Relaxed point defects in SbAs3In4 (Pmn21)

Each is one defect in a periodic cell, named by the atoms that it adds and removes. Nearby atoms may have rearranged, and its site needn't be the most stable one. Unless it was free, the lattice is the bulk crystal's, which may come from another functional.

One In vacancy (As18In23Sb6, charge +1), loosely relaxed in r2SCAN+rVV10:
47
Lattice="0 7.5591 -7.1874 8.7311 0 -7.1874 -8.7311 -7.5591 -7.1874" pbc="T T T"
In 0.066 -1.274 -18.971
As 0.003 1.233 -18.073
In -1.889 -2.417 -15.384
In 1.706 -2.323 -15.351
In 0.034 1.19 -15.439
In 6.426 4.942 -15.412
In -0.009 -6.164 -15.332
In 4.409 1.115 -15.197
In -4.443 1.29 -15.211
As -4.191 -1.254 -14.471
As 2.193 2.396 -14.45
As -2.162 -4.925 -14.419
As -2.154 2.384 -14.447
Sb -0.021 -1.208 -11.87
In -2.066 -4.972 -11.776
In 2.061 -4.968 -11.805
In 4.335 -1.391 -11.82
In -4.358 -1.337 -11.813
In -2.072 2.543 -11.803
In 2.141 2.543 -11.8
In 6.677 2.582 -11.766
In 4.412 6.185 -11.781
As 2.199 5.018 -10.859
As 6.63 5.069 -10.853
Sb -4.366 -6.274 -10.832
As -6.542 -2.49 -10.81
As -2.144 -2.484 -10.796
As 2.078 -2.482 -10.794
Sb 4.402 1.24 -10.822
Sb -4.379 1.298 -10.826
As 0.021 1.262 -10.791
In 2.417 4.963 -8.22
In -2.352 -2.647 -8.137
In 2.147 -2.601 -8.12
In 0.01 1.362 -8.127
In 4.384 1.237 -8.01
Sb 0.051 6.256 -7.378
As -6.621 -4.865 -7.256
As -4.597 -1.426 -7.276
Sb -0.104 -1.266 -7.157
As 4.345 -1.332 -7.249
As -2.197 2.5 -7.23
As 2.217 2.527 -7.229
In 2.099 2.608 -4.579
In 0.008 -1.201 -4.35
As -2.199 -2.547 -3.675
As 0.02 1.329 -3.605

One In vacancy (As18In23Sb6, charge -1), loosely relaxed in r2SCAN+rVV10:
47
Lattice="0 7.5591 -7.1874 8.7311 0 -7.1874 -8.7311 -7.5591 -7.1874" pbc="T T T"
In 0.044 -1.114 -18.653
As 0.43 1.442 -18.02
In 0.022 1.354 -15.414
In 6.463 4.975 -15.355
In -2.251 -2.603 -15.285
In 4.232 1.255 -15.289
In 0.157 -6.16 -15.25
In -4.484 1.232 -15.19
As -4.363 -1.319 -14.354
Sb 0.041 -1.275 -14.355
As -2.222 2.467 -14.445
As -2.132 -5.068 -14.342
As 2.137 2.571 -14.331
In -2.28 2.584 -11.794
In -1.887 -4.956 -11.692
In 4.263 -1.396 -11.709
In -4.44 -1.262 -11.701
In 2.022 2.62 -11.702
In 6.648 2.581 -11.747
In 4.393 6.165 -11.722
In 0.139 -1.269 -11.528
Sb -4.872 1.514 -10.968
As 2.218 -2.884 -10.891
Sb -4.257 -6.291 -10.811
As -2.161 -2.449 -10.786
As -0.124 1.298 -10.803
Sb 4.324 1.279 -10.778
As 6.584 5.046 -10.754
As -6.549 -2.564 -10.718
As 2.166 5.073 -10.737
In 2.281 -2.571 -8.274
In -0.05 1.368 -8.155
In -2.29 -2.59 -8.14
In 2.256 4.973 -8.088
In -6.416 -2.748 -8.049
In 4.41 1.19 -7.959
As -4.376 -1.272 -7.209
Sb 0.015 -1.274 -7.204
As 4.36 -1.337 -7.182
As -2.258 2.497 -7.233
As 2.192 2.48 -7.222
Sb -0.018 6.287 -7.13
As -6.475 -5.091 -6.787
In 2.155 2.574 -4.581
In 0.018 -1.186 -4.388
As -2.18 -2.503 -3.628
As 0.034 1.335 -3.561

One In vacancy (As18In23Sb6, charge -3), loosely relaxed in r2SCAN+rVV10:
47
Lattice="0 7.5591 -7.1874 8.7311 0 -7.1874 -8.7311 -7.5591 -7.1874" pbc="T T T"
In 0.024 -1.169 -18.771
As 0.01 1.333 -17.928
In -0.007 -6.149 -15.295
In -2.125 -2.479 -15.259
In 2.105 -2.483 -15.257
In 6.427 4.972 -15.34
In -0.011 1.197 -15.25
In 4.327 1.197 -15.159
In -4.373 1.219 -15.116
As -2.205 -5.011 -14.355
As -2.182 2.52 -14.375
As 2.164 2.536 -14.396
As -4.356 -1.328 -14.348
Sb -0.005 -1.269 -13.836
In -2.081 -4.879 -11.672
In 2.122 -4.864 -11.666
In -4.272 -1.453 -11.666
In 4.297 -1.487 -11.723
In -1.979 2.526 -11.692
In 2.01 2.546 -11.72
In 6.642 2.588 -11.739
In 4.379 6.167 -11.742
As -1.942 -2.374 -10.898
As 1.936 -2.337 -10.936
As 0.027 1.029 -10.935
Sb -4.354 -6.304 -10.767
As -6.57 -2.497 -10.75
Sb 4.361 1.232 -10.819
Sb -4.359 1.257 -10.797
As 2.168 5.041 -10.787
As 6.584 5.064 -10.757
In -2.309 -2.612 -8.293
In 2.233 -2.596 -8.316
In -0.011 1.373 -8.313
In 2.291 4.971 -8.137
In 4.38 1.225 -7.998
As -6.545 -5.013 -7.165
As -4.381 -1.351 -7.206
Sb -0.033 -1.262 -7.227
As 4.316 -1.323 -7.204
As -2.187 2.501 -7.209
As 2.172 2.496 -7.201
Sb -0.01 6.296 -7.211
In 2.108 2.596 -4.536
In 0.003 -1.209 -4.424
As -2.166 -2.526 -3.606
As 0.001 1.318 -3.58

One In vacancy (As18In23Sb6, charge -2, atomic moments summing to 0.5 μB), loosely relaxed in r2SCAN+rVV10:
47
Lattice="0 7.5591 -7.1874 8.7311 0 -7.1874 -8.7311 -7.5591 -7.1874" pbc="T T T"
In 0.011 -1.081 -18.659
As 0.375 1.456 -18.031
In -0.02 1.352 -15.429
In 0.154 -6.133 -15.27
In -2.249 -2.597 -15.278
In 4.256 1.225 -15.283
In 6.469 4.98 -15.348
In -4.491 1.26 -15.186
As -4.356 -1.302 -14.367
As -2.224 2.475 -14.421
As 2.133 2.546 -14.358
As -2.138 -5.073 -14.348
Sb 0.049 -1.272 -14.346
In -2.245 2.555 -11.76
In 6.641 2.585 -11.75
In -1.902 -4.993 -11.681
In 4.271 -1.409 -11.704
In -4.397 -1.277 -11.701
In 2.041 2.6 -11.723
In 4.397 6.173 -11.715
In 0.148 -1.292 -11.513
As 2.221 -2.851 -10.88
Sb -4.755 1.466 -10.93
Sb -4.288 -6.278 -10.817
As -6.565 -2.514 -10.752
As -2.159 -2.47 -10.786
As -0.086 1.289 -10.803
Sb 4.341 1.271 -10.78
As 6.585 5.043 -10.753
As 2.172 5.062 -10.751
In 2.28 -2.576 -8.268
In -0.046 1.368 -8.155
In -6.44 -2.751 -8.084
In -2.3 -2.589 -8.135
In 2.264 4.985 -8.093
In 4.403 1.197 -7.957
As -4.397 -1.299 -7.198
Sb 0.013 -1.281 -7.192
As 4.358 -1.339 -7.177
As -2.256 2.497 -7.227
As 2.185 2.49 -7.21
Sb -0.015 6.309 -7.136
As -6.501 -5.073 -6.829
In 2.134 2.601 -4.561
In 0.01 -1.191 -4.375
As -2.18 -2.507 -3.621
As 0.018 1.34 -3.574

One Sb vacancy (As18In24Sb5, charge +1), loosely relaxed in r2SCAN+rVV10:
47
Lattice="0 7.5591 -7.1874 8.7311 0 -7.1874 -8.7311 -7.5591 -7.1874" pbc="T T T"
In 0.076 -1.16 -18.909
As 0.014 1.27 -17.894
In 0.015 -6.122 -15.357
In -2.336 -2.518 -15.402
In 6.439 4.99 -15.404
In 1.87 -2.175 -15.275
In 0.136 0.717 -15.239
In -4.445 1.373 -15.172
In 4.425 1.158 -15.121
As -2.152 -4.951 -14.352
As -4.369 -1.184 -14.375
As -2.072 2.279 -14.424
As 2.168 2.347 -14.392
In 2.059 -5.02 -11.764
In -2.118 2.546 -11.8
In 2.166 2.55 -11.767
In -2.057 -5.019 -11.694
In 4.39 -1.352 -11.736
In -4.385 -1.336 -11.713
In 6.668 2.6 -11.736
In 4.415 6.192 -11.741
In 0.027 -1.208 -10.965
Sb -4.388 -6.278 -10.798
As -2.217 -2.547 -10.762
Sb -4.371 1.289 -10.761
As 0.01 1.391 -10.77
As 2.208 5.03 -10.846
As 6.647 5.091 -10.828
As 2.232 -2.573 -10.748
As -6.587 -2.468 -10.748
Sb 4.409 1.27 -10.749
In 2.323 4.982 -8.207
In -2.323 -2.76 -8.1
In 2.224 -2.694 -8.084
In 0.008 1.418 -8.11
In 4.373 1.246 -7.945
Sb 0.022 6.32 -7.318
As -6.647 -4.776 -7.217
As -4.458 -1.396 -7.188
Sb -0.063 -1.279 -7.224
As 4.357 -1.32 -7.2
As -2.187 2.552 -7.191
As 2.212 2.555 -7.182
In 2.09 2.63 -4.532
In 0.034 -1.209 -4.399
As -2.157 -2.534 -3.668
As 0.013 1.32 -3.622

One Sb vacancy (As18In24Sb5, charge +3), relaxed in r2SCAN+rVV10:
47
Lattice="0 7.5591 -7.1874 8.7311 0 -7.1874 -8.7311 -7.5591 -7.1874" pbc="T T T"
In 0.028 -1.204 -18.727
As -0.009 1.324 -17.974
In -2.657 -2.826 -15.508
In -0.029 -6.215 -15.403
In -0.012 1.851 -15.434
In -4.406 1.205 -15.25
In 6.471 4.959 -15.328
In 4.384 1.197 -15.221
As -2.188 -5.09 -14.363
As -4.361 -1.273 -14.363
As -2.266 2.479 -14.338
As 2.231 2.459 -14.318
In 6.65 2.55 -11.766
In -2.095 -4.966 -11.733
In 2.095 -4.988 -11.739
In -4.338 -1.353 -11.732
In -2.112 2.618 -11.707
In 2.142 2.61 -11.677
In 4.372 6.168 -11.745
In 4.404 -1.36 -11.648
In 0.019 -1.18 -10.969
Sb -4.365 -6.299 -10.84
As 2.215 -2.552 -10.766
As -6.537 -2.525 -10.827
Sb -4.373 1.272 -10.811
Sb 4.383 1.277 -10.756
As -0.002 1.402 -10.782
As 6.583 5.032 -10.835
As 2.179 5.072 -10.775
As -2.205 -2.53 -10.738
In -6.097 -2.814 -8.296
In -2.321 -2.581 -8.068
In 2.296 -2.62 -8.106
In -0.014 1.43 -8.127
In 2.246 4.988 -8.137
In 4.327 1.168 -7.957
As -6.596 -5.083 -7.186
Sb 0.001 -1.254 -7.225
As 4.382 -1.342 -7.182
As -2.222 2.505 -7.201
As 2.195 2.525 -7.208
Sb -0.008 6.305 -7.156
As -4.415 -1.278 -7.104
In 2.096 2.559 -4.588
In 0.029 -1.206 -4.402
As -2.137 -2.495 -3.587
As 0.005 1.313 -3.64

One Sb vacancy (As18In24Sb5, charge -1), relaxed in r2SCAN+rVV10:
47
Lattice="0 7.5591 -7.1874 8.7311 0 -7.1874 -8.7311 -7.5591 -7.1874" pbc="T T T"
In 0.024 -1.196 -18.829
As -0.004 1.193 -17.651
In -0.004 -6.277 -15.274
In -1.544 -2.592 -15.317
In 1.622 -2.619 -15.335
In 6.413 4.954 -15.327
In 4.317 1.121 -15.148
In -4.364 1.205 -15.089
In -0.026 0.982 -14.818
As -3.992 -1.352 -14.435
As -2.186 2.54 -14.377
As 2.164 2.499 -14.395
As -2.133 -5.056 -14.295
In -0.024 -0.888 -12.075
In -4.3 -1.416 -11.777
In 4.277 -1.41 -11.79
In 6.649 2.597 -11.729
In -2.1 2.659 -11.722
In 2.142 2.668 -11.739
In 4.413 6.229 -11.717
In -1.994 -5.014 -11.617
In 2.014 -5.039 -11.618
As -2.031 -2.443 -10.887
As 1.982 -2.448 -10.936
As -6.551 -2.488 -10.794
Sb -4.35 1.253 -10.783
Sb 4.365 1.253 -10.791
As 0.02 1.446 -10.752
As 2.202 5.118 -10.77
As 6.603 5.059 -10.774
Sb -4.363 -6.246 -10.736
In 2.095 -2.567 -8.261
In -2.421 -2.542 -8.232
In 0.002 1.431 -8.124
In 2.518 4.983 -8.131
In 4.414 1.2 -7.966
As -4.706 -1.438 -7.257
Sb 0.086 6.176 -7.253
As 4.291 -1.353 -7.192
Sb -0.131 -1.226 -7.176
As -2.237 2.484 -7.188
As 2.245 2.516 -7.189
As -6.595 -5.08 -7.106
In 2.11 2.616 -4.544
In -0.002 -1.169 -4.354
As -2.227 -2.441 -3.597
As 0.011 1.351 -3.563

One Sb vacancy (As18In24Sb5, charge -3), relaxed in r2SCAN+rVV10:
47
Lattice="0 7.5591 -7.1874 8.7311 0 -7.1874 -8.7311 -7.5591 -7.1874" pbc="T T T"
In -0.027 -1.18 -18.842
As 0.032 1.276 -17.824
In 1.535 -2.14 -15.359
In 6.427 4.977 -15.378
In 0.042 -6.164 -15.251
In 0.306 0.756 -15.071
In 4.386 1.172 -15.117
In -4.385 1.272 -15.066
In -1.554 -2.491 -14.92
As -4.114 -1.299 -14.374
As -2.016 2.338 -14.417
As 2.22 2.541 -14.395
As -2.18 -5.076 -14.317
In -0.242 -1.15 -12.246
In 4.248 -1.398 -11.801
In -2.041 2.559 -11.767
In -2.053 -5.014 -11.655
In 2.052 -4.953 -11.732
In -4.365 -1.404 -11.721
In 2.1 2.593 -11.738
In 6.668 2.684 -11.668
In 4.44 6.148 -11.676
As 1.953 -2.413 -10.924
As -6.609 -2.483 -10.805
As -2.167 -2.51 -10.757
Sb -4.36 1.286 -10.776
As 0.023 1.251 -10.807
Sb 4.391 1.256 -10.784
As 2.177 5.057 -10.762
Sb -4.375 -6.308 -10.728
As 6.621 5.096 -10.571
In 2.152 -2.561 -8.252
In 0.005 1.402 -8.172
In -2.416 -2.722 -8.136
In 2.462 4.984 -8.105
In 4.409 1.169 -7.954
As -4.639 -1.409 -7.265
Sb 0.057 6.252 -7.276
As -6.582 -4.808 -7.213
As 4.315 -1.37 -7.165
Sb -0.129 -1.262 -7.197
As -2.175 2.533 -7.152
As 2.232 2.497 -7.182
In 2.113 2.601 -4.525
In -0.007 -1.187 -4.379
As -2.239 -2.502 -3.657
As 0.003 1.334 -3.555

One Sb vacancy (As18In24Sb5, charge -2, atomic moments summing to 0.6 μB), relaxed in r2SCAN+rVV10:
47
Lattice="0 7.5591 -7.1874 8.7311 0 -7.1874 -8.7311 -7.5591 -7.1874" pbc="T T T"
In -0.001 -1.19 -18.843
As 0.026 1.238 -17.767
In 6.414 4.968 -15.354
In 0.021 -6.23 -15.263
In 1.589 -2.464 -15.349
In -1.523 -2.523 -15.14
In -4.351 1.23 -15.072
In 4.34 1.161 -15.136
In 0.096 0.905 -14.975
As -4.034 -1.335 -14.4
As -2.109 2.468 -14.379
As 2.19 2.533 -14.393
As -2.138 -5.05 -14.3
In -0.164 -1.05 -12.211
In 4.248 -1.408 -11.777
In 2.054 -4.987 -11.671
In -4.321 -1.423 -11.741
In -2.057 2.605 -11.727
In 2.114 2.627 -11.737
In 6.668 2.643 -11.7
In 4.423 6.19 -11.698
In -2.02 -5.012 -11.631
As 1.959 -2.432 -10.917
As -6.58 -2.484 -10.807
As -2.11 -2.491 -10.792
Sb -4.346 1.26 -10.779
As 0.029 1.319 -10.79
Sb 4.385 1.262 -10.79
As 2.188 5.084 -10.77
Sb -4.359 -6.283 -10.724
As 6.614 5.082 -10.67
In -2.465 -2.622 -8.163
In 2.116 -2.552 -8.245
In 0.007 1.424 -8.158
In 2.501 4.983 -8.124
In 4.419 1.211 -7.967
Sb 0.076 6.206 -7.27
As -6.572 -4.98 -7.155
As -4.714 -1.398 -7.243
As 4.307 -1.338 -7.179
Sb -0.15 -1.234 -7.188
As -2.206 2.511 -7.172
As 2.241 2.512 -7.18
In 2.122 2.605 -4.526
In -0.008 -1.178 -4.371
As -2.236 -2.472 -3.626
As 0.013 1.342 -3.559

One As vacancy (As17In24Sb6, charge +1), loosely relaxed in r2SCAN+rVV10:
47
Lattice="0 7.5591 -7.1874 8.7311 0 -7.1874 -8.7311 -7.5591 -7.1874" pbc="T T T"
In 0.019 -1.25 -18.788
In 0.023 -6.139 -15.444
In -2.303 -2.616 -15.319
In 6.425 5.003 -15.308
In -4.393 1.172 -15.217
In 4.343 1.171 -15.19
In -0.014 1.403 -14.759
As -2.14 -5.07 -14.367
As -4.362 -1.325 -14.361
Sb 0.006 -1.332 -14.389
As -2.293 2.561 -14.329
As 2.257 2.577 -14.322
In 6.677 2.595 -11.788
In 1.56 -5.159 -11.702
In -1.615 -5.066 -11.73
In -4.312 -1.401 -11.725
In 4.36 -1.416 -11.739
In -2.265 2.607 -11.654
In 2.1 2.653 -11.655
In 4.367 6.25 -11.727
In 0.034 -1.17 -11.532
Sb -4.125 -6.199 -10.846
As -2.104 -2.571 -10.821
As 2.141 -2.618 -10.845
As -6.525 -2.491 -10.758
Sb -4.625 1.244 -10.809
Sb 4.37 1.255 -10.785
As -0.073 1.371 -10.799
As 6.537 5.076 -10.772
As 2.176 5.122 -10.744
In -2.252 -2.561 -8.187
In 2.242 -2.554 -8.209
In -6.422 -2.629 -8.117
In -0.011 1.4 -8.148
In 2.268 4.986 -8.108
In 4.4 1.199 -7.966
As -6.55 -5.085 -7.165
As -4.347 -1.336 -7.185
As 4.325 -1.319 -7.181
Sb -0.004 -1.248 -7.211
As -2.223 2.52 -7.233
As 2.212 2.512 -7.222
Sb -0.015 6.342 -7.21
In 2.204 2.617 -4.59
In 0.008 -1.209 -4.413
As 0.067 1.335 -3.688
As -2.177 -2.478 -3.571

One As vacancy (As17In24Sb6, charge -1), relaxed in r2SCAN+rVV10:
47
Lattice="0 7.5591 -7.1874 8.7311 0 -7.1874 -8.7311 -7.5591 -7.1874" pbc="T T T"
In -0.03 -0.74 -18.193
In -0.041 0.989 -15.58
In 0.027 -6.253 -15.401
In -2.307 -2.691 -15.307
In -4.318 1.171 -15.253
In 4.331 1.201 -15.224
In 6.519 5.051 -15.238
As 2.062 2.374 -14.462
As -2.195 -5.161 -14.427
As -4.364 -1.342 -14.375
As -2.106 2.392 -14.444
Sb -0.011 -1.472 -14.213
In -1.473 -4.89 -11.857
In 1.528 -4.906 -11.863
In -2.24 2.583 -11.76
In 2.05 2.619 -11.784
In 4.404 -1.35 -11.74
In -4.383 -1.329 -11.72
In 6.718 2.628 -11.724
In 4.395 6.257 -11.67
In 0.025 -1.117 -11.417
Sb -4.006 -6.157 -10.884
Sb -4.683 1.348 -10.866
As -2.159 -2.491 -10.796
As 2.188 -2.501 -10.789
As -6.601 -2.438 -10.775
Sb 4.356 1.311 -10.811
As -0.084 1.423 -10.742
As 2.17 5.086 -10.733
As 6.59 5.096 -10.744
In -2.276 -2.677 -8.165
In 2.252 -2.693 -8.16
In -6.439 -2.634 -8.145
In -0.033 1.383 -8.091
In 4.311 1.139 -7.98
In 2.193 5.025 -8.049
As -6.498 -5.103 -7.273
As -4.34 -1.342 -7.201
Sb -0.008 -1.307 -7.232
As -2.237 2.53 -7.188
As 2.182 2.514 -7.177
As 4.308 -1.386 -7.15
Sb -0.005 6.376 -6.856
In 2.25 2.637 -4.523
In 0.015 -1.231 -4.43
As 0.098 1.306 -3.666
As -2.164 -2.497 -3.552

One As vacancy (As17In24Sb6, charge -3), relaxed in r2SCAN+rVV10:
47
Lattice="0 7.5591 -7.1874 8.7311 0 -7.1874 -8.7311 -7.5591 -7.1874" pbc="T T T"
In 0.045 -0.694 -18.461
In -0.198 1.498 -15.871
In -0.021 -6.252 -15.379
In 2.192 -2.593 -15.387
In -2.212 -2.701 -15.276
In 6.493 4.998 -15.285
In -4.328 1.199 -15.225
In 4.246 1.221 -15.17
As -4.329 -1.353 -14.374
Sb -0.029 -1.132 -14.428
As 2.027 2.445 -14.412
As -2.235 2.5 -14.289
As -2.123 -5.131 -14.193
In 1.598 -4.927 -11.874
In 2.057 2.616 -11.76
In -4.392 -1.44 -11.709
In 4.35 -1.354 -11.731
In -2.354 2.571 -11.662
In 6.71 2.592 -11.748
In 0.004 -1.124 -11.581
In 4.476 6.157 -11.649
In -1.272 -5.034 -11.477
Sb -3.956 -6.259 -10.854
As -6.627 -2.558 -10.852
As -2.138 -2.505 -10.768
As 2.155 -2.482 -10.778
Sb -4.751 1.243 -10.81
Sb 4.369 1.298 -10.789
As -0.111 1.404 -10.764
As 6.678 5.022 -10.747
As 2.198 5.071 -10.744
In -2.335 -2.621 -8.121
In 2.271 -2.645 -8.129
In -0.012 1.355 -8.12
In 2.248 4.976 -8.08
In 4.443 1.176 -7.946
As -6.54 -5.076 -7.303
As -4.42 -1.32 -7.186
Sb -0.02 -1.307 -7.191
As -2.243 2.487 -7.215
As 2.227 2.463 -7.189
As 4.349 -1.369 -7.131
Sb 0.003 6.277 -7.039
In 2.318 2.52 -4.519
In 0.01 -1.258 -4.38
As 0.093 1.279 -3.658
As -2.209 -2.499 -3.557

One As vacancy (As17In24Sb6, charge -2, atomic moments summing to 0.6 μB), relaxed in r2SCAN+rVV10:
47
Lattice="0 7.5591 -7.1874 8.7311 0 -7.1874 -8.7311 -7.5591 -7.1874" pbc="T T T"
In 0.002 -0.722 -18.343
In -0.085 1.212 -15.758
In 0.022 -6.254 -15.398
In -2.258 -2.675 -15.293
In 2.234 -2.621 -15.347
In 6.502 5.022 -15.271
In -4.325 1.192 -15.226
In 4.296 1.215 -15.187
As -2.163 -5.142 -14.361
As -4.349 -1.343 -14.371
As -2.151 2.436 -14.376
As 2.058 2.41 -14.417
Sb -0.017 -1.296 -14.304
In -1.424 -4.932 -11.756
In 1.535 -4.921 -11.829
In 2.062 2.618 -11.759
In -4.387 -1.381 -11.709
In 4.371 -1.362 -11.737
In -2.289 2.574 -11.72
In 6.718 2.617 -11.733
In 4.431 6.214 -11.656
In 0.021 -1.134 -11.487
Sb -3.989 -6.2 -10.865
As -6.61 -2.494 -10.803
As -2.151 -2.497 -10.774
As 2.175 -2.498 -10.761
Sb -4.713 1.295 -10.829
Sb 4.37 1.297 -10.801
As -0.093 1.406 -10.754
As 2.18 5.084 -10.739
As 6.628 5.065 -10.744
In -2.312 -2.66 -8.134
In 2.26 -2.674 -8.123
In -0.022 1.366 -8.109
In 2.223 5.003 -8.07
In 4.369 1.149 -7.969
As -6.519 -5.09 -7.258
As -4.384 -1.333 -7.192
Sb -0.021 -1.308 -7.21
As -2.231 2.509 -7.198
As 2.205 2.489 -7.188
As 4.331 -1.376 -7.135
Sb -0.002 6.325 -6.96
In 2.282 2.59 -4.53
In 0.008 -1.239 -4.405
As 0.102 1.298 -3.667
As -2.188 -2.502 -3.558

One interstitial In atom (As18In25Sb6, charge +1), relaxed in r2SCAN+rVV10:
49
Lattice="0 7.5591 -7.1874 8.7311 0 -7.1874 -8.7311 -7.5591 -7.1874" pbc="T T T"
In 0.005 -1.19 -18.718
As 0.012 1.344 -17.979
In -2.395 -2.701 -15.385
In -0.035 1.356 -15.356
In -0.001 -6.217 -15.331
In 6.461 4.958 -15.282
In -4.373 1.138 -15.17
In 4.431 1.201 -15.203
As -2.203 -5.119 -14.382
Sb -0.12 -1.35 -14.428
As 2.199 2.494 -14.376
As -4.385 -1.366 -14.339
As -2.214 2.434 -14.348
In 2.21 -0.053 -12.925
In -2.113 -5.036 -11.752
In 2.115 -4.966 -11.753
In 6.667 2.585 -11.75
In 4.406 6.185 -11.782
In -4.411 -1.393 -11.711
In -2.033 2.499 -11.728
In 2.117 2.761 -11.667
In 4.603 -1.489 -11.617
In -0.199 -1.335 -11.537
As 2.177 -2.484 -10.859
Sb -4.379 -6.324 -10.788
As -6.589 -2.526 -10.768
As 0.062 1.249 -10.797
Sb -4.36 1.259 -10.8
Sb 4.392 1.264 -10.778
As 6.556 5.043 -10.813
As -2.302 -2.609 -10.716
As 2.208 5.165 -10.717
In 2.238 -2.599 -8.218
In 0.004 1.34 -8.153
In -6.474 -2.658 -8.14
In -2.271 -2.676 -8.099
In 2.233 4.962 -8.082
In 4.346 1.178 -7.962
As -6.532 -5.104 -7.196
As 4.332 -1.356 -7.228
Sb -0.021 -1.303 -7.2
As -2.168 2.491 -7.195
As 2.183 2.484 -7.194
As -4.347 -1.356 -7.147
Sb -0.024 6.288 -7.14
In 2.105 2.581 -4.556
In 0.054 -1.164 -4.403
As 0.004 1.331 -3.592
As -1.984 -2.61 -3.531

One interstitial In atom (As18In25Sb6, charge +3), relaxed in r2SCAN+rVV10:
49
Lattice="0 7.5591 -7.1874 8.7311 0 -7.1874 -8.7311 -7.5591 -7.1874" pbc="T T T"
In 2.28 2.424 -18.812
In 0.008 -1.233 -18.747
As 0.008 1.292 -17.969
In -0.024 -6.276 -15.403
In -2.372 -2.565 -15.4
In -0.012 1.564 -15.352
In 6.445 4.972 -15.341
In -4.32 1.159 -15.124
In 4.392 1.206 -15.121
As -2.22 -5.056 -14.398
As -4.413 -1.341 -14.35
Sb -0.034 -1.223 -14.389
As -2.214 2.549 -14.37
As 2.218 2.504 -14.376
In 0.013 -3.769 -13.086
In 4.386 6.122 -11.764
In -4.331 -1.454 -11.745
In 4.378 -1.41 -11.74
In 2.156 2.642 -11.727
In 6.639 2.555 -11.733
In -2.026 2.655 -11.737
In -2.23 -5.093 -11.637
In 0.022 -0.983 -11.492
As 2.121 -2.528 -10.854
As -6.552 -2.497 -10.791
As -2.099 -2.505 -10.818
Sb 4.363 1.235 -10.769
As 6.561 5.029 -10.815
As 2.177 5.091 -10.783
Sb -4.484 -6.361 -10.727
Sb -4.178 1.172 -10.737
As 0.05 1.468 -10.696
In 2.226 -2.599 -8.2
In -6.413 -2.536 -8.187
In -2.261 -2.546 -8.181
In 2.236 4.979 -8.163
In 0.002 1.411 -8.057
In 4.275 1.127 -7.974
As -6.556 -5.042 -7.207
As 4.329 -1.387 -7.195
As -4.348 -1.331 -7.176
Sb -0.003 -1.266 -7.207
As -2.197 2.526 -7.171
As 2.208 2.538 -7.168
Sb -0.023 6.264 -7.165
In 2.069 2.622 -4.548
In 0.015 -1.214 -4.408
As -2.172 -2.476 -3.591
As -0.004 1.304 -3.633

One interstitial In atom (As18In25Sb6, charge -1), relaxed in r2SCAN+rVV10:
49
Lattice="0 7.5591 -7.1874 8.7311 0 -7.1874 -8.7311 -7.5591 -7.1874" pbc="T T T"
In -0.008 -1.296 -18.821
As -0.007 1.227 -18.017
In -0.027 -6.222 -15.353
In 6.505 4.929 -15.406
In -2.302 -2.616 -15.348
In 2.237 -2.645 -15.327
In -0.012 1.214 -15.287
In -4.401 1.193 -15.172
In 4.361 1.214 -15.167
As -2.233 2.514 -14.468
As -2.184 -5.065 -14.395
As -4.391 -1.338 -14.442
As 2.204 2.52 -14.444
Sb -0.028 -1.375 -14.325
In -2.131 -5.025 -11.772
In 2.131 -5.01 -11.761
In -4.447 -1.372 -11.8
In -2.108 2.586 -11.84
In 2.12 2.573 -11.817
In 6.648 2.582 -11.771
In 4.473 -1.325 -11.68
In 4.407 6.173 -11.731
In 0.023 -1.146 -11.502
As -2.246 -2.481 -10.855
As 2.187 5.042 -10.894
Sb -4.408 -6.305 -10.806
As -6.579 -2.513 -10.778
As 2.256 -2.475 -10.81
Sb -4.342 1.253 -10.802
Sb 4.372 1.312 -10.786
As -0.006 1.388 -10.835
As 6.558 5.022 -10.795
In 0.005 -3.706 -9.439
In 2.291 4.949 -8.256
In 0.007 1.432 -8.185
In -2.455 -2.481 -8.137
In 2.431 -2.482 -8.07
In 4.371 1.249 -7.977
Sb -0.015 -1.228 -7.272
Sb 0.033 6.243 -7.267
As -6.579 -5.101 -7.198
As 4.52 -1.26 -7.184
As -2.197 2.497 -7.215
As 2.205 2.524 -7.215
As -4.493 -1.286 -7.123
In 2.091 2.609 -4.582
In 0.044 -1.174 -4.427
As -2.1 -2.521 -3.662
As 0.003 1.339 -3.622

One interstitial In atom (As18In25Sb6, charge +2, atomic moments summing to 0.6 μB), relaxed in r2SCAN+rVV10:
49
Lattice="0 7.5591 -7.1874 8.7311 0 -7.1874 -8.7311 -7.5591 -7.1874" pbc="T T T"
In 0.011 -1.224 -18.745
As 0.01 1.309 -17.991
In -0.016 -6.266 -15.379
In -2.351 -2.568 -15.386
In 0.003 1.539 -15.368
In 6.443 4.965 -15.337
In -4.311 1.157 -15.131
In 4.379 1.209 -15.122
As -2.233 -5.064 -14.392
Sb -0.029 -1.184 -14.418
As -2.205 2.544 -14.377
As 2.219 2.533 -14.387
As -4.405 -1.347 -14.349
In 0.016 -3.76 -13.069
In 4.367 6.122 -11.756
In -4.326 -1.451 -11.737
In 4.378 -1.4 -11.734
In 2.145 2.627 -11.743
In 6.634 2.567 -11.727
In -2.031 2.654 -11.746
In -2.246 -5.104 -11.646
In 2.291 -5.113 -11.63
In 0.018 -1.02 -11.51
As -6.552 -2.503 -10.79
As -2.114 -2.537 -10.807
As 2.146 -2.525 -10.828
Sb 4.36 1.244 -10.788
As 6.56 5.039 -10.809
As 2.165 5.066 -10.782
Sb -4.49 -6.372 -10.729
Sb -4.183 1.177 -10.738
As 0.04 1.443 -10.718
In -6.422 -2.552 -8.177
In -2.274 -2.554 -8.168
In 2.245 -2.569 -8.176
In 2.242 4.967 -8.156
In -0.011 1.406 -8.078
In 4.287 1.147 -7.99
As -6.525 -5.062 -7.197
As 4.346 -1.357 -7.189
As -4.36 -1.32 -7.176
Sb -0.011 -1.257 -7.204
As -2.204 2.524 -7.168
As 2.196 2.525 -7.174
Sb -0.021 6.261 -7.169
In 2.067 2.613 -4.551
In 0.015 -1.205 -4.401
As -2.166 -2.478 -3.589
As -0.008 1.312 -3.619
